Relaxed crystal structures

Fe5Pt6Ga (Immm), relaxed in r2SCAN:
{"group": "Immm", "cell": {"a": 3.905, "b": 7.335, "c": 11.771}, "sites": [["Fe", "2a", 0, 0, 0], ["Fe", "4i", 0, 0, 0.3204], ["Fe", "4j", 0.5, 0, 0.1573], ["Pt", "4h", 0, 0.2373, 0.5], ["Pt", "8l", 0, 0.2556, 0.1676], ["Ga", "2d", 0.5, 0, 0.5]]}

Fe2Pt3Al (Cmmm), relaxed in r2SCAN:
{"group": "Cmmm", "cell": {"a": 3.952, "b": 11.841, "c": 3.604}, "sites": [["Al", "2a", 0, 0, 0], ["Fe", "4i", 0, 0.327, 0], ["Pt", "2c", 0.5, 0, 0.5], ["Pt", "4j", 0, 0.1653, 0.5]]}

FeNiPt6 (P4/mmm), relaxed in r2SCAN:
{"group": "P4/mmm", "cell": {"a": 3.873, "c": 7.717}, "sites": [["Fe", "1a", 0, 0, 0], ["Ni", "1b", 0, 0, 0.5], ["Pt", "1c", 0.5, 0.5, 0], ["Pt", "1d", 0.5, 0.5, 0.5], ["Pt", "4i", 0, 0.5, 0.2491]]}

FePt2 (I4/mmm), relaxed in r2SCAN:
{"group": "I4/mmm", "cell": {"a": 2.746, "c": 11.44}, "sites": [["Fe", "2a", 0, 0, 0], ["Pt", "4e", 0, 0, 0.3424]]}

FePt2 (I41/amd), relaxed in r2SCAN:
{"group": "I4_1/amd", "origin": 1, "cell": {"a": 3.859, "c": 23.273}, "sites": [["Fe", "8e", 0, 0, 0.0842], ["Pt", "8e", 0, 0, 0.2512], ["Pt", "8e", 0, 0, 0.4153]]}
